Relaxed structures: Pnma ScAlO3(100) on Pm-3m BaSnO3(110)

2 cells of ScAlO3(100) on 3 of BaSnO3(110), with [010] along [1-11]; the film is strained by +2.5% and −0.6% in the plane and −0.4% along its normal. The learned potential PET-MAD placed the film on the substrate, for up to three pairs of terminations. DFT then relaxed up to 6 Å on each side of the interface, with the rest of the substrate held and the rest of the film rigid, and the same atoms of each slab alone.

The strained slab of Pnma ScAlO3(100) alone (28 Al, 84 O and 28 Sc atoms), relaxed in r2SCAN+rVV10:
140
Lattice="4.1233 5.8312 0 -8.2465 5.8312 0 0 0 30.72" pbc="T T F"
O -1.1 2.56 6.745
O -5.223 5.475 6.744
O 1.142 5.73 6.746
O -2.982 8.646 6.746
O 3.912 5.766 7.234
O -0.212 8.682 7.234
Sc -0.511 4.521 7.362
Sc -4.634 7.436 7.361
Al 0.208 1.677 7.665
O 1.108 3.376 7.665
Al -3.915 4.592 7.665
Al 2.41 4.79 7.666
O -3.015 6.291 7.665
Sc 1.394 7.548 7.692
Al -1.713 7.706 7.666
Sc -2.729 10.464 7.692
O -2.28 4.095 8.539
O -0.7 6.328 8.539
O -6.403 7.011 8.539
O -4.823 9.243 8.54
O -0.632 1.916 9.238
O -4.755 4.832 9.237
O 1.904 5.499 9.239
O -2.219 8.414 9.239
Sc 1.522 3.083 9.799
Sc -2.601 5.999 9.799
O 0.903 7.893 9.88
O -3.22 10.808 9.88
Al -1.712 3.145 10.139
Al -5.835 6.06 10.139
Al 0.386 6.11 10.14
Al -3.737 9.025 10.14
O -0.175 4.282 10.3
O -4.298 7.198 10.3
Sc 3.406 6.125 10.539
Sc -0.718 9.04 10.539
O -2.684 4.405 11.179
O -1.126 6.605 11.181
O -6.807 7.321 11.179
O -5.249 9.521 11.181
O -1.138 2.251 11.745
O -5.262 5.167 11.745
O 1.424 5.866 11.744
O -2.699 8.782 11.744
Sc -0.729 4.673 12.412
Sc -4.852 7.588 12.412
O 3.962 5.732 12.53
O -0.161 8.648 12.53
Al 0.376 1.704 12.759
Al -3.747 4.62 12.759
Al 2.437 4.621 12.76
Al -1.686 7.536 12.76
O 0.911 3.509 12.987
O -3.212 6.425 12.987
Sc 1.481 7.486 13.102
Sc -2.642 10.402 13.102
O -2.23 4.074 13.772
O -0.672 6.29 13.773
O -6.353 6.989 13.772
O -4.795 9.206 13.773
O -0.672 1.915 14.345
O -4.795 4.831 14.345
O 1.892 5.532 14.345
O -2.231 8.448 14.345
Sc 1.483 3.111 15.014
Sc -2.641 6.027 15.014
O 0.912 7.883 15.131
O -3.211 10.798 15.131
Al -1.685 3.163 15.358
Al -5.808 6.079 15.358
Al 0.377 6.077 15.358
Al -3.746 8.993 15.358
O -0.159 4.274 15.588
O -4.282 7.189 15.588
Sc 3.394 6.13 15.706
Sc -0.729 9.046 15.706
O -2.698 4.409 16.374
O -1.139 6.625 16.373
O -6.821 7.324 16.374
O -5.262 9.541 16.373
O -1.138 2.251 16.947
O -5.262 5.167 16.947
O 1.424 5.866 16.947
O -2.699 8.782 16.947
Sc -0.729 4.673 17.614
Sc -4.852 7.588 17.614
O 3.962 5.732 17.733
O -0.161 8.648 17.733
Al 0.376 1.704 17.962
Al -3.747 4.62 17.962
Al 2.437 4.621 17.962
Al -1.686 7.536 17.962
O 0.911 3.509 18.189
O -3.212 6.425 18.189
Sc 1.481 7.486 18.305
Sc -2.642 10.402 18.305
O -2.23 4.074 18.974
O -0.672 6.29 18.975
O -6.353 6.989 18.974
O -4.795 9.206 18.975
O -0.688 1.921 19.537
O -4.811 4.836 19.537
O 1.877 5.552 19.537
O -2.246 8.467 19.537
Sc 1.473 3.115 20.184
Sc -2.65 6.031 20.184
O 0.929 7.872 20.41
O -3.194 10.788 20.41
Al -1.659 3.18 20.575
Al 0.367 6.047 20.575
Al -5.782 6.096 20.575
Al -3.756 8.963 20.575
O -0.15 4.263 20.834
O -4.273 7.178 20.834
Sc 3.351 6.161 20.913
Sc -0.773 9.076 20.913
O -2.737 4.408 21.479
O -1.15 6.653 21.482
O -6.861 7.324 21.479
O -5.274 9.568 21.482
O -1.09 2.225 22.181
O -5.213 5.141 22.181
O 1.455 5.827 22.183
O -2.668 8.743 22.183
Sc -0.635 4.608 23.02
O 3.779 5.857 23.049
Sc -4.758 7.524 23.02
O -0.344 8.773 23.049
Al 0.549 1.728 23.051
Al 2.471 4.449 23.053
Al -3.574 4.644 23.051
Al -1.652 7.364 23.053
Sc 1.268 7.633 23.357
Sc -2.855 10.549 23.357
O 0.961 3.476 23.485
O -3.162 6.391 23.485
O -2.261 3.769 23.983
O -0.389 6.42 23.986
O -6.384 6.684 23.983
O -4.512 9.335 23.986
